Relaxed crystal structures

RbK2BiSe3 (P213), relaxed in r2SCAN+rVV10:
{"group": "P2_13", "cell": {"a": 9.824}, "sites": [["Rb", "4a", 0.0713, 0.0713, 0.0713], ["K", "4a", 0.3144, 0.3144, 0.3144], ["K", "4a", 0.8207, 0.8207, 0.8207], ["Bi", "4a", 0.5347, 0.5347, 0.5347], ["Se", "12b", 0.0022, 0.2254, 0.3937]]}

K3BiTe3 (P213), relaxed in r2SCAN+rVV10:
{"group": "P2_13", "cell": {"a": 10.275}, "sites": [["K", "4a", 0.0735, 0.0735, 0.0735], ["K", "4a", 0.319, 0.319, 0.319], ["K", "4a", 0.8288, 0.8288, 0.8288], ["Bi", "4a", 0.5385, 0.5385, 0.5385], ["Te", "12b", 0.9985, 0.2289, 0.3804]]}

Cs3BiSe3 (P213), relaxed in r2SCAN+rVV10:
{"group": "P2_13", "cell": {"a": 10.538}, "sites": [["Cs", "4a", 0.0675, 0.0675, 0.0675], ["Cs", "4a", 0.3125, 0.3125, 0.3125], ["Cs", "4a", 0.8241, 0.8241, 0.8241], ["Bi", "4a", 0.5321, 0.5321, 0.5321], ["Se", "12b", 0.0025, 0.2077, 0.3914]]}

Cs2AgBiSe3 (P213), relaxed in r2SCAN+rVV10:
{"group": "P2_13", "cell": {"a": 10.036}, "sites": [["Cs", "4a", 0.0375, 0.0375, 0.0375], ["Cs", "4a", 0.313, 0.313, 0.313], ["Ag", "4a", 0.7547, 0.7547, 0.7547], ["Bi", "4a", 0.547, 0.547, 0.547], ["Se", "12b", 0.9755, 0.1935, 0.362]]}

K2TlBiSe3 (P213), relaxed in r2SCAN+rVV10:
{"group": "P2_13", "cell": {"a": 9.599}, "sites": [["Tl", "4a", 0.0796, 0.0796, 0.0796], ["K", "4a", 0.3205, 0.3205, 0.3205], ["K", "4a", 0.8276, 0.8276, 0.8276], ["Bi", "4a", 0.5487, 0.5487, 0.5487], ["Se", "12b", 1.004, 0.2183, 0.3778]]}

RbNa2BiTe3 (P213), relaxed in r2SCAN+rVV10:
{"group": "P2_13", "cell": {"a": 9.944}, "sites": [["Rb", "4a", 0.0783, 0.0783, 0.0783], ["Na", "4a", 0.3191, 0.3191, 0.3191], ["Na", "4a", 0.8198, 0.8198, 0.8198], ["Bi", "4a", 0.5426, 0.5426, 0.5426], ["Te", "12b", 0.0045, 0.2377, 0.3952]]}

Cs2TlBiTe3 (P213), relaxed in r2SCAN+rVV10:
{"group": "P2_13", "cell": {"a": 10.617}, "sites": [["Cs", "4a", 0.0441, 0.0441, 0.0441], ["Cs", "4a", 0.3095, 0.3095, 0.3095], ["Tl", "4a", 0.8336, 0.8336, 0.8336], ["Bi", "4a", 0.5429, 0.5429, 0.5429], ["Te", "12b", 0.9647, 0.1993, 0.3575]]}

RbTl2BiSe3 (P213), relaxed in r2SCAN+rVV10:
{"group": "P2_13", "cell": {"a": 9.646}, "sites": [["Rb", "4a", 0.0449, 0.0449, 0.0449], ["Tl", "4a", 0.301, 0.301, 0.301], ["Tl", "4a", 0.8274, 0.8274, 0.8274], ["Bi", "4a", 0.5484, 0.5484, 0.5484], ["Se", "12b", 0.9885, 0.2078, 0.3596]]}

KNa2BiTe3 (P213), relaxed in r2SCAN+rVV10:
{"group": "P2_13", "cell": {"a": 9.784}, "sites": [["K", "4a", 0.0776, 0.0776, 0.0776], ["Na", "4a", 0.3187, 0.3187, 0.3187], ["Na", "4a", 0.8224, 0.8224, 0.8224], ["Bi", "4a", 0.5454, 0.5454, 0.5454], ["Te", "12b", 0.001, 0.2392, 0.3878]]}

KNa2BiTe3 (P213), relaxed in r2SCAN:
{"group": "P2_13", "cell": {"a": 9.905}, "sites": [["K", "4a", 0.0785, 0.0785, 0.0785], ["Na", "4a", 0.3179, 0.3179, 0.3179], ["Na", "4a", 0.822, 0.822, 0.822], ["Bi", "4a", 0.5416, 0.5416, 0.5416], ["Te", "12b", 0.0014, 0.2388, 0.3891]]}

RbKNaBiTe3 (P213), relaxed in r2SCAN+rVV10:
{"group": "P2_13", "cell": {"a": 10.178}, "sites": [["Rb", "4a", 0.0751, 0.0751, 0.0751], ["Na", "4a", 0.3214, 0.3214, 0.3214], ["K", "4a", 0.8109, 0.8109, 0.8109], ["Bi", "4a", 0.5411, 0.5411, 0.5411], ["Te", "12b", 0.0195, 0.234, 0.395]]}
